Relaxed structures from a DFT study of interstitial F in amorphous In-Ga-Zn oxide (In:Ga:Zn = 1:1:2)

They can include metastable forms and reference structures, such as a clean host or a free molecule. Learned potentials proposed many of the starting structures, and made any amorphous part.

A periodic cell (FGa18In18O90Zn36, charge -1), relaxed in r2SCAN:
163
Lattice="12.7268 0 0 0 12.7268 0 0 0 12.7268" pbc="T T T"
O 5.289 10.045 0.152
In 4.462 2.447 0.43
Zn 10.729 9.877 0.451
O 4.432 0.325 0.574
Ga 10.595 2.401 0.729
O 11.206 0.454 0.918
Zn 7.818 0.979 0.927
Ga 2.086 4.992 0.859
In 5.622 5.808 0.934
O 3.503 6.198 0.909
O 7.835 5.001 1.017
O 12.2 8.617 1
Zn 0.564 0.252 1.068
Ga 9.645 5.511 1.076
Zn 8.083 10.912 1.196
O 1.258 11.247 1.2
O 10.94 4.186 1.267
O 0.664 2.073 1.585
Zn 2.75 7.911 1.69
O 6.4 2.015 1.758
O 10.82 10.697 2.28
O 8.71 12.477 2.27
O 5.759 7.603 2.387
O 6.254 11.559 2.381
O 3.803 2.407 2.54
Zn 7.151 3.693 2.451
O 1.506 4.594 2.527
O 8.156 9.276 2.453
In 5.506 9.664 2.467
O 9.378 6.53 2.559
Ga 10.548 12.579 2.565
In 4.997 0.552 2.652
O 10.538 2.077 2.743
O 3.409 9.708 2.74
Ga 2.221 11.147 2.721
In 12.368 3.631 2.81
Zn 7.704 7.398 2.813
O 5.626 4.885 2.855
Zn 12.677 8.764 2.876
Zn 1.979 1.864 3.085
O 2.884 0.011 3.318
O 1.604 7.687 3.277
Ga 9.789 9.613 3.335
O 11.04 8.341 3.84
O 12.015 5.412 3.942
Ga 10.587 6.567 3.904
O 0.913 10.401 3.932
O 8.24 3.812 4.017
Zn 1.575 5.825 4.046
In 4.349 3.635 4.119
Ga 9.445 2.475 4.153
In 7.435 11.838 4.234
O 11.508 12.643 4.162
In 5.129 6.64 4.272
O 0.672 2.588 4.445
O 8.334 1.025 4.623
O 3.49 5.45 4.6
O 5.624 0.44 4.677
O 6.271 10.022 4.688
O 7.163 6.933 4.77
In 2.464 9.082 4.751
O 9 10.376 4.803
Ga 12.497 11.389 5.077
Zn 3.643 0.12 5.276
O 4.304 8.276 5.266
Zn 12.08 1.457 5.365
Zn 7.95 5.161 5.394
O 9.823 5.92 5.418
Zn 7.613 8.783 5.382
Zn 6.771 1.918 5.48
O 3.335 2.094 5.543
O 5.791 3.551 5.643
O 3.48 10.949 5.627
O 10.423 2.502 5.744
Zn 11.862 5.273 5.936
O 1.141 5.222 5.976
Ga 4.935 9.902 5.984
O 11.631 10.089 6.031
O 0.662 12.652 6.104
In 1.733 3.255 6.327
Zn 9.216 0.806 6.357
O 1.497 8.324 6.391
F 7.784 11.774 6.5
In 9.688 10.519 6.894
O 11.616 7.244 7.026
O 8.665 8.651 6.997
Ga 12.564 8.817 6.955
Zn 4.68 2.803 7.073
Zn 2.036 6.564 7.061
Zn 9.567 6.83 7.076
O 10.489 12.409 7.112
O 7.918 1.965 7.226
Zn 9.568 3.475 7.436
O 8.307 5.032 7.392
O 0.353 2.227 7.569
O 11.358 4.63 7.681
O 3.86 6.607 7.686
O 5.405 9.641 7.727
Ga 0.74 0.445 7.837
O 3.149 3.658 7.94
O 5.279 1.193 8.03
Ga 7.069 1.124 8.616
Zn 4.971 7.92 8.57
O 0.14 9.595 8.59
Ga 3.938 5.144 8.724
Ga 11.757 6.284 8.652
Zn 10.525 0.382 8.825
O 2.269 0.068 8.889
O 5.652 4.416 8.933
Ga 7.275 5.336 8.91
O 0.953 6.575 8.866
O 6.773 7.112 8.922
O 10.221 2.367 9.018
O 9.926 7.012 9.13
In 8.366 8.454 9.121
Zn 5.983 10.782 9.098
In 12.064 3.295 9.248
O 9.742 10.121 9.208
O 7.323 12.125 9.174
O 12.447 12.633 9.333
In 4.139 0.524 9.577
In 1.575 8.504 9.634
Zn 11.494 9.684 10.017
O 3.646 8.376 10.067
O 7.234 2.067 10.19
O 11.709 5.234 10.219
O 7.086 9.618 10.334
Ga 1.274 12.136 10.335
O 1.032 3.388 10.403
O 8.233 4.77 10.437
O 3.204 5.398 10.427
Zn 5.77 3.266 10.467
O 9.73 0.184 10.582
Zn 1.025 5.452 10.591
O 4.747 11.554 10.638
Zn 9.112 2.116 10.67
Zn 2.902 3.471 10.708
Zn 9.865 5.766 10.707
O 1.91 10.506 10.778
In 8.466 11.265 10.788
O 4.223 2.099 10.879
O 12.667 8.299 11.003
Zn 3.712 9.852 11.456
In 11.528 0.176 11.577
Zn 3.705 6.969 11.617
O 11.803 10.819 11.679
O 0.964 0.502 11.787
O 11.513 2.327 11.785
Zn 6.36 8.729 11.832
O 5.664 7.042 12.022
Zn 7.674 3.955 12.125
Zn 0.759 2.551 12.225
O 5.678 3.973 12.36
O 10.205 6.55 12.423
O 8.998 10.065 12.436
Ga 5.486 11.859 12.396
O 7.271 12.244 12.41
O 0.877 5.812 12.482
Zn 12.093 7.014 12.46
In 0.81 9.716 12.485
O 2.627 8.62 12.642
O 8.862 2.374 12.68
O 2.605 3.419 12.717

A periodic cell (FGa18In18O90Zn36, charge -1), relaxed in HSE06:
163
Lattice="12.7268 0 0 0 12.7268 0 0 0 12.7268" pbc="T T T"
O 5.287 10.052 0.146
In 4.461 2.452 0.433
Zn 10.738 9.897 0.448
O 4.455 0.342 0.571
Ga 10.585 2.392 0.752
Ga 2.088 4.994 0.85
O 11.208 0.44 0.931
Zn 7.81 0.973 0.927
In 5.614 5.802 0.928
O 3.502 6.197 0.9
O 7.842 5.004 1.014
O 12.213 8.635 0.997
Zn 0.554 0.253 1.065
Ga 9.649 5.506 1.083
Zn 8.088 10.909 1.194
O 1.263 11.251 1.207
O 10.929 4.172 1.298
O 0.661 2.076 1.596
Zn 2.758 7.916 1.683
O 6.402 2.017 1.766
O 10.802 10.695 2.28
O 8.704 12.47 2.271
Zn 7.157 3.705 2.448
O 5.747 7.619 2.387
O 6.245 11.554 2.392
O 3.817 2.418 2.542
O 1.496 4.611 2.513
O 8.157 9.273 2.451
In 5.497 9.671 2.477
In 5.008 0.561 2.644
O 9.372 6.523 2.561
Ga 10.536 12.574 2.571
O 10.522 2.058 2.748
O 3.412 9.719 2.743
Ga 2.224 11.151 2.724
In 12.378 3.643 2.808
O 5.633 4.899 2.842
Zn 7.698 7.401 2.808
Zn 12.678 8.764 2.877
Zn 1.988 1.875 3.084
O 2.895 0.016 3.301
O 1.612 7.699 3.275
Ga 9.781 9.611 3.334
O 11.034 8.339 3.824
O 12.003 5.41 3.94
Ga 10.583 6.568 3.899
O 0.921 10.411 3.939
O 8.234 3.79 4.03
Zn 1.597 5.831 4.036
In 4.367 3.642 4.111
Ga 9.434 2.452 4.156
In 7.424 11.825 4.234
O 11.507 12.627 4.159
In 5.128 6.657 4.257
O 0.664 2.602 4.44
O 8.327 1 4.622
O 3.515 5.451 4.571
O 5.619 0.43 4.663
In 2.463 9.088 4.747
O 6.262 10.019 4.693
O 7.151 6.935 4.763
O 8.991 10.366 4.803
Ga 12.496 11.386 5.084
Zn 3.649 0.115 5.251
Zn 12.08 1.452 5.338
O 4.297 8.28 5.254
Zn 7.965 5.169 5.387
O 9.822 5.94 5.415
Zn 7.607 8.782 5.389
Zn 6.772 1.897 5.484
O 3.316 2.099 5.529
O 5.775 3.516 5.634
O 3.474 10.943 5.622
O 10.411 2.472 5.743
Zn 11.883 5.302 5.933
O 1.162 5.225 5.966
Ga 4.924 9.899 5.983
O 11.635 10.087 6.04
O 0.639 12.657 6.114
In 1.736 3.263 6.316
Zn 9.205 0.79 6.356
O 1.492 8.325 6.372
F 7.766 11.752 6.497
In 9.687 10.505 6.888
O 11.625 7.245 7.027
O 8.666 8.653 7.003
Ga 12.573 8.816 6.959
Zn 4.656 2.777 7.06
Zn 2.036 6.577 7.068
Zn 9.572 6.827 7.084
O 10.456 12.384 7.127
O 7.914 1.946 7.233
Zn 9.57 3.464 7.438
O 8.309 5.025 7.395
O 0.387 2.24 7.574
O 11.368 4.634 7.666
O 3.858 6.605 7.698
O 5.39 9.647 7.724
Ga 0.756 0.457 7.839
O 3.151 3.668 7.921
O 5.272 1.19 8.055
Ga 7.064 1.121 8.627
Ga 11.761 6.284 8.647
Zn 4.972 7.921 8.564
O 0.153 9.581 8.593
Ga 3.944 5.138 8.721
Zn 10.544 0.38 8.829
O 2.27 0.074 8.905
Ga 7.281 5.34 8.914
O 0.948 6.59 8.871
O 6.787 7.116 8.917
O 10.248 2.366 9.021
O 5.657 4.432 8.951
O 9.932 7.017 9.129
In 8.373 8.453 9.118
Zn 5.987 10.778 9.102
In 12.079 3.306 9.214
O 9.739 10.109 9.212
O 7.32 12.127 9.189
O 12.455 12.638 9.32
In 4.13 0.53 9.591
In 1.57 8.505 9.655
Zn 11.501 9.695 10.015
O 3.632 8.377 10.071
O 7.25 2.079 10.184
O 11.71 5.223 10.197
O 7.097 9.609 10.332
Ga 1.259 12.138 10.336
O 1.017 3.38 10.404
O 8.233 4.783 10.443
O 3.201 5.39 10.418
Zn 5.771 3.26 10.465
O 9.739 0.17 10.585
Zn 1.016 5.444 10.588
O 4.745 11.569 10.638
Zn 9.127 2.102 10.676
Zn 2.888 3.473 10.721
Zn 9.874 5.77 10.705
O 1.901 10.516 10.782
In 8.466 11.261 10.784
O 4.219 2.105 10.876
O 12.675 8.314 11.012
Zn 3.701 9.858 11.457
In 11.517 0.179 11.595
Zn 3.716 6.965 11.607
O 11.815 10.832 11.676
O 0.943 0.499 11.785
O 11.499 2.314 11.817
Zn 6.368 8.736 11.843
O 5.667 7.048 12.04
Zn 7.677 3.955 12.127
Zn 0.742 2.547 12.226
O 5.678 3.965 12.37
O 10.225 6.525 12.43
O 9.005 10.075 12.427
Ga 5.488 11.861 12.391
O 7.27 12.236 12.408
O 0.877 5.808 12.477
Zn 12.106 7.029 12.47
In 0.815 9.731 12.489
O 2.616 8.633 12.644
O 8.862 2.37 12.688
O 2.606 3.415 12.725
